Relaxed structures from a DFT study of NH3 adsorbed on β-Si3N4(10-10) with 4.5 NH2 and 4.5 NH per nm²

They can include metastable forms and reference structures, such as a clean host or a free molecule. Learned potentials proposed many of the starting structures, and made any amorphous part.

A slab (H33N55Si36), relaxed in r2SCAN+rVV10 with the first 48 atoms held:
124
Lattice="11.5584 0 0 -1.5723 11.451 0 0 0 26" pbc="T T F"
H 10.957 0.417 5
H 8.768 2.325 5
H 6.58 4.234 5
H 4.391 6.143 5
H 2.203 8.051 5
H 0.014 9.96 5
H 4.838 0.961 6.159
H 2.649 2.869 6.159
H 0.461 4.778 6.159
H 9.831 6.686 6.159
H 7.642 8.595 6.159
H 5.454 10.504 6.159
Si 10.872 0.317 6.477
Si 8.683 2.225 6.477
Si 6.495 4.134 6.477
Si 4.306 6.042 6.477
Si 2.118 7.951 6.477
Si -0.071 9.859 6.477
N 5.232 0.477 6.955
N 9.247 0.663 6.975
N 3.044 2.386 6.955
N 7.058 2.571 6.975
N 0.855 4.294 6.955
N 4.87 4.48 6.975
N 10.225 6.203 6.955
N 2.681 6.388 6.975
N 8.037 8.111 6.955
N 0.493 8.297 6.975
N 5.848 10.02 6.955
N 9.863 10.205 6.975
N 0.355 1.511 7.179
N 9.725 3.42 7.179
N 7.536 5.328 7.179
N 5.348 7.237 7.179
N 3.159 9.145 7.179
N 0.971 11.054 7.179
Si 1.998 1.187 7.629
Si -0.191 3.095 7.629
Si 9.18 5.003 7.629
Si 6.991 6.912 7.629
Si 4.803 8.82 7.629
Si 2.614 10.729 7.629
Si 6.138 1.516 7.997
Si 3.95 3.425 7.997
Si 1.761 5.333 7.997
Si -0.427 7.242 7.997
Si 8.943 9.15 7.997
Si 6.754 11.059 7.997
N 7.25 0.6 8.946
N 5.062 2.507 8.944
N 2.878 4.423 8.94
N 0.684 6.322 8.947
N 10.055 8.232 8.948
N 7.866 10.142 8.945
N 2.126 1.27 9.359
N -0.059 3.186 9.359
N 9.295 5.077 9.355
N 7.114 6.991 9.358
N 4.929 8.901 9.359
N 2.744 10.812 9.358
Si 3.239 0.342 10.305
Si 1.05 2.258 10.31
Si 10.42 4.164 10.312
Si 8.23 6.065 10.308
Si 6.043 7.976 10.31
Si 3.856 9.885 10.309
Si 7.37 0.724 10.672
Si 5.184 2.633 10.668
Si 2.99 4.541 10.667
Si 0.799 6.443 10.675
Si 10.172 8.354 10.676
Si 7.984 10.266 10.672
N 9 0.389 11.15
N 6.813 2.298 11.148
N 4.624 4.204 11.139
N 2.437 6.114 11.144
N 9.616 9.93 11.15
N 0.246 8.019 11.16
N 4.144 1.415 11.314
N 1.992 3.294 11.32
N -0.232 5.231 11.288
N 9.123 7.146 11.306
N 6.939 9.055 11.309
N 4.753 10.962 11.311
N 0.152 1.209 11.357
N 9.524 3.121 11.367
N 7.335 5.029 11.375
N 5.149 6.933 11.372
N 2.958 8.843 11.365
N 0.77 10.752 11.361
Si 10.085 1.548 11.844
Si 7.897 3.454 11.85
Si 5.704 5.356 11.842
Si 3.519 7.269 11.845
Si 1.329 9.18 11.841
Si -0.859 11.089 11.842
H 2.562 2.708 11.929
H 4.576 0.922 12.088
H 7.32 8.6 12.129
H 5.149 10.495 12.118
H 9.448 6.728 12.168
H -0.127 4.997 12.274
H 1.305 3.904 13.332
N 5.632 5.087 13.55
N 10.041 1.294 13.554
N 7.855 3.202 13.559
N 3.452 7.037 13.562
N 1.29 8.943 13.557
N -0.903 10.842 13.553
H 9.122 1.513 13.931
H 4.709 5.269 13.93
H 2.587 7.431 13.932
H 0.366 9.137 13.934
H 9.754 11.113 13.938
H 6.953 3.453 13.953
N 0.956 4.549 14.04
H 10.717 1.86 14.055
H 8.578 3.699 14.066
H 1.642 5.299 14.073
H 6.306 5.618 14.089
H 4.227 7.459 14.06
H 1.951 9.528 14.058
H -0.183 11.348 14.057
H 0.997 4.081 14.937

A slab (H33N55Si36), relaxed in r2SCAN+rVV10 with the first 48 atoms held:
124
Lattice="11.5584 0 0 -1.5723 11.451 0 0 0 26" pbc="T T F"
H 10.957 0.417 5
H 8.768 2.325 5
H 6.58 4.234 5
H 4.391 6.143 5
H 2.203 8.051 5
H 0.014 9.96 5
H 4.838 0.961 6.159
H 2.649 2.869 6.159
H 0.461 4.778 6.159
H 9.831 6.686 6.159
H 7.642 8.595 6.159
H 5.454 10.504 6.159
Si 10.872 0.317 6.477
Si 8.683 2.225 6.477
Si 6.495 4.134 6.477
Si 4.306 6.042 6.477
Si 2.118 7.951 6.477
Si -0.071 9.859 6.477
N 5.232 0.477 6.955
N 9.247 0.663 6.975
N 3.044 2.386 6.955
N 7.058 2.571 6.975
N 0.855 4.294 6.955
N 4.87 4.48 6.975
N 10.225 6.203 6.955
N 2.681 6.388 6.975
N 8.037 8.111 6.955
N 0.493 8.297 6.975
N 5.848 10.02 6.955
N 9.863 10.205 6.975
N 0.355 1.511 7.179
N 9.725 3.42 7.179
N 7.536 5.328 7.179
N 5.348 7.237 7.179
N 3.159 9.145 7.179
N 0.971 11.054 7.179
Si 1.998 1.187 7.629
Si -0.191 3.095 7.629
Si 9.18 5.003 7.629
Si 6.991 6.912 7.629
Si 4.803 8.82 7.629
Si 2.614 10.729 7.629
Si 6.138 1.516 7.997
Si 3.95 3.425 7.997
Si 1.761 5.333 7.997
Si -0.427 7.242 7.997
Si 8.943 9.15 7.997
Si 6.754 11.059 7.997
N 7.249 0.597 8.947
N 5.062 2.507 8.948
N 2.873 4.417 8.945
N 0.685 6.325 8.945
N 10.056 8.233 8.944
N 7.871 10.149 8.94
N 2.121 1.266 9.358
N -0.064 3.176 9.359
N 9.309 5.086 9.358
N 7.119 6.995 9.358
N 4.934 8.912 9.359
N 2.73 10.803 9.355
Si 3.237 0.339 10.308
Si 1.05 2.25 10.31
Si 10.422 4.16 10.309
Si 8.232 6.068 10.305
Si 6.042 7.983 10.309
Si 3.855 9.89 10.312
Si 7.365 0.718 10.676
Si 5.179 2.628 10.676
Si 2.991 4.541 10.673
Si 0.804 6.45 10.672
Si 10.177 8.358 10.668
Si 7.983 10.267 10.666
N 9.003 0.389 11.145
N 2.435 6.115 11.15
N 0.248 8.024 11.148
N 9.617 9.93 11.14
N 6.812 2.294 11.162
N 4.623 4.204 11.15
N 4.13 1.42 11.305
N 1.946 3.33 11.309
N -0.24 5.237 11.311
N 9.137 7.14 11.314
N 6.986 9.02 11.318
N 4.762 10.956 11.288
N 0.157 1.208 11.371
N 9.524 3.118 11.364
N 7.336 5.027 11.36
N 5.145 6.934 11.357
N 2.959 8.847 11.368
N 0.77 10.754 11.375
Si 10.086 1.545 11.845
Si 7.895 3.456 11.841
Si 5.706 5.363 11.842
Si 3.52 7.274 11.844
Si 1.332 9.179 11.85
Si -0.861 11.082 11.842
H 7.552 8.436 11.931
H 2.324 2.875 12.13
H 0.155 4.771 12.118
H 9.564 6.65 12.091
H 4.446 1.007 12.173
H 4.869 10.727 12.275
H 6.3 9.63 13.352
N -0.931 10.814 13.55
N 10.02 1.316 13.563
N 7.86 3.224 13.558
N 5.663 5.116 13.553
N 3.475 7.018 13.555
N 1.289 8.926 13.559
H 9.159 1.719 13.934
H 6.936 3.412 13.938
H 4.761 5.384 13.938
H 2.558 7.242 13.932
H 9.705 10.995 13.933
H 0.387 9.176 13.953
N 5.973 10.303 14.043
H 6.675 11.04 14.046
H 10.8 1.732 14.058
H 8.519 3.814 14.055
H 6.382 5.621 14.057
H 4.156 7.578 14.057
H 2.011 9.426 14.065
H -0.255 11.344 14.088
H 6.015 9.86 14.953

A slab (H33N55Si36), relaxed in r2SCAN+rVV10 with the first 48 atoms held:
124
Lattice="11.5584 0 0 -1.5723 11.451 0 0 0 26" pbc="T T F"
H 10.957 0.417 5
H 8.768 2.325 5
H 6.58 4.234 5
H 4.391 6.143 5
H 2.203 8.051 5
H 0.014 9.96 5
H 4.838 0.961 6.159
H 2.649 2.869 6.159
H 0.461 4.778 6.159
H 9.831 6.686 6.159
H 7.642 8.595 6.159
H 5.454 10.504 6.159
Si 10.872 0.317 6.477
Si 8.683 2.225 6.477
Si 6.495 4.134 6.477
Si 4.306 6.042 6.477
Si 2.118 7.951 6.477
Si -0.071 9.859 6.477
N 5.232 0.477 6.955
N 9.247 0.663 6.975
N 3.044 2.386 6.955
N 7.058 2.571 6.975
N 0.855 4.294 6.955
N 4.87 4.48 6.975
N 10.225 6.203 6.955
N 2.681 6.388 6.975
N 8.037 8.111 6.955
N 0.493 8.297 6.975
N 5.848 10.02 6.955
N 9.863 10.205 6.975
N 0.355 1.511 7.179
N 9.725 3.42 7.179
N 7.536 5.328 7.179
N 5.348 7.237 7.179
N 3.159 9.145 7.179
N 0.971 11.054 7.179
Si 1.998 1.187 7.629
Si -0.191 3.095 7.629
Si 9.18 5.003 7.629
Si 6.991 6.912 7.629
Si 4.803 8.82 7.629
Si 2.614 10.729 7.629
Si 6.138 1.516 7.997
Si 3.95 3.425 7.997
Si 1.761 5.333 7.997
Si -0.427 7.242 7.997
Si 8.943 9.15 7.997
Si 6.754 11.059 7.997
N 7.255 0.606 8.94
N 5.061 2.505 8.947
N 2.873 4.415 8.948
N 0.685 6.325 8.945
N 10.055 8.233 8.946
N 7.867 10.141 8.943
N 2.114 1.261 9.355
N -0.068 3.174 9.358
N 9.306 5.083 9.359
N 7.121 6.994 9.358
N 4.931 8.904 9.359
N 2.746 10.82 9.359
Si 3.238 0.347 10.311
Si 1.048 2.248 10.308
Si 10.42 4.159 10.311
Si 8.233 6.067 10.309
Si 6.044 7.976 10.305
Si 3.855 9.892 10.31
Si 7.367 0.724 10.667
Si 5.176 2.626 10.675
Si 2.99 4.537 10.676
Si 0.803 6.449 10.673
Si 10.174 8.358 10.672
Si 7.989 10.267 10.667
N 9.001 0.388 11.139
N 6.814 2.297 11.144
N 2.435 6.113 11.15
N 0.247 8.023 11.15
N 9.618 9.932 11.148
N 4.623 4.202 11.16
N 4.145 1.414 11.288
N 1.941 3.329 11.306
N -0.243 5.238 11.309
N 9.13 7.145 11.31
N 6.949 9.049 11.314
N 4.798 10.928 11.32
N 0.154 1.212 11.374
N 9.526 3.116 11.372
N 7.336 5.026 11.366
N 5.148 6.935 11.361
N 2.957 8.843 11.357
N 0.77 10.755 11.366
Si 10.081 1.54 11.842
Si 7.896 3.451 11.845
Si 5.707 5.363 11.841
Si 3.518 7.272 11.842
Si 1.332 9.182 11.843
Si -0.856 11.088 11.85
H 5.369 10.341 11.927
H 0.137 4.784 12.13
H 9.524 6.679 12.119
H 7.38 8.557 12.088
H 2.265 2.912 12.169
H 4.249 1.178 12.273
H 5.669 0.069 13.325
N 10.011 1.271 13.55
N 7.828 3.216 13.562
N 5.668 5.126 13.558
N 3.474 7.025 13.553
N 1.287 8.928 13.554
N -0.899 10.835 13.559
H 9.088 1.455 13.931
H 6.959 3.601 13.931
H 4.745 5.326 13.936
H 2.572 7.295 13.937
H 0.368 9.146 13.931
N 5.311 0.695 14.046
H 9.758 11.087 13.953
H 5.991 1.448 14.102
H 10.687 1.8 14.088
H 8.598 3.644 14.062
H 6.334 5.705 14.058
H 4.192 7.533 14.057
H 1.962 9.495 14.055
H -0.175 11.332 14.065
H 5.351 0.206 14.933

A slab (H33N55Si36), relaxed in r2SCAN+rVV10 with the first 48 atoms held:
124
Lattice="11.5584 0 0 -1.5723 11.451 0 0 0 26" pbc="T T F"
H 10.957 0.417 5
H 8.768 2.325 5
H 6.58 4.234 5
H 4.391 6.143 5
H 2.203 8.051 5
H 0.014 9.96 5
H 4.838 0.961 6.159
H 2.649 2.869 6.159
H 0.461 4.778 6.159
H 9.831 6.686 6.159
H 7.642 8.595 6.159
H 5.454 10.504 6.159
Si 10.872 0.317 6.477
Si 8.683 2.225 6.477
Si 6.495 4.134 6.477
Si 4.306 6.042 6.477
Si 2.118 7.951 6.477
Si -0.071 9.859 6.477
N 5.232 0.477 6.955
N 9.247 0.663 6.975
N 3.044 2.386 6.955
N 7.058 2.571 6.975
N 0.855 4.294 6.955
N 4.87 4.48 6.975
N 10.225 6.203 6.955
N 2.681 6.388 6.975
N 8.037 8.111 6.955
N 0.493 8.297 6.975
N 5.848 10.02 6.955
N 9.863 10.205 6.975
N 0.355 1.511 7.179
N 9.725 3.42 7.179
N 7.536 5.328 7.179
N 5.348 7.237 7.179
N 3.159 9.145 7.179
N 0.971 11.054 7.179
Si 1.998 1.187 7.629
Si -0.191 3.095 7.629
Si 9.18 5.003 7.629
Si 6.991 6.912 7.629
Si 4.803 8.82 7.629
Si 2.614 10.729 7.629
Si 6.138 1.516 7.997
Si 3.95 3.425 7.997
Si 1.761 5.333 7.997
Si -0.427 7.242 7.997
Si 8.943 9.15 7.997
Si 6.754 11.059 7.997
N 7.253 0.598 8.946
N 5.062 2.507 8.948
N 2.875 4.418 8.945
N 0.685 6.326 8.945
N 10.055 8.234 8.945
N 7.868 10.145 8.945
N 2.126 1.269 9.358
N -0.062 3.178 9.359
N 9.308 5.087 9.358
N 7.118 6.994 9.358
N 4.931 8.906 9.356
N 2.73 10.802 9.353
Si 3.24 0.341 10.306
Si 1.054 2.255 10.308
Si 10.424 4.165 10.308
Si 8.234 6.074 10.308
Si 6.047 7.985 10.31
Si 3.857 9.889 10.308
Si 7.365 0.718 10.674
Si 5.179 2.629 10.675
Si 2.993 4.544 10.672
Si 0.805 6.453 10.672
Si 10.173 8.359 10.672
Si 7.986 10.268 10.673
N 2.439 6.119 11.148
N 0.248 8.026 11.148
N 9.62 9.935 11.147
N 9.004 0.393 11.157
N 6.812 2.295 11.158
N 4.625 4.206 11.151
N 4.128 1.424 11.309
N 1.95 3.332 11.311
N -0.232 5.236 11.311
N 9.142 7.139 11.31
N 6.961 9.047 11.301
N 4.749 10.967 11.28
N 0.16 1.211 11.365
N 9.526 3.122 11.365
N 7.339 5.028 11.366
N 5.151 6.939 11.366
N 2.961 8.848 11.368
N 0.774 10.754 11.37
Si 10.092 1.55 11.839
Si 7.897 3.455 11.837
Si 5.709 5.365 11.84
Si 3.523 7.276 11.844
Si 1.334 9.18 11.845
Si -0.854 11.087 11.841
H 2.349 2.861 12.114
H 0.172 4.762 12.109
H 9.546 6.666 12.109
H 7.308 8.609 12.143
H 4.47 0.992 12.158
H 4.814 10.775 12.277
N 10.067 1.328 13.56
N 7.834 3.207 13.559
N 5.664 5.117 13.556
N 3.475 7.018 13.556
N 1.291 8.928 13.556
N -0.905 10.833 13.553
H 6.932 3.525 13.914
H 4.75 5.362 13.929
H 2.559 7.249 13.931
H 0.387 9.175 13.948
H 9.747 11.073 13.944
H 9.194 1.639 13.974
H 10.829 1.798 14.035
H 6.392 11.029 13.973
H 7.065 0.914 14.094
H 8.551 3.721 14.059
H 6.353 5.672 14.054
H 4.16 7.571 14.06
H 2.007 9.44 14.06
H -0.196 11.344 14.067
N 5.464 11.355 14.227
H 5.368 11.198 15.224
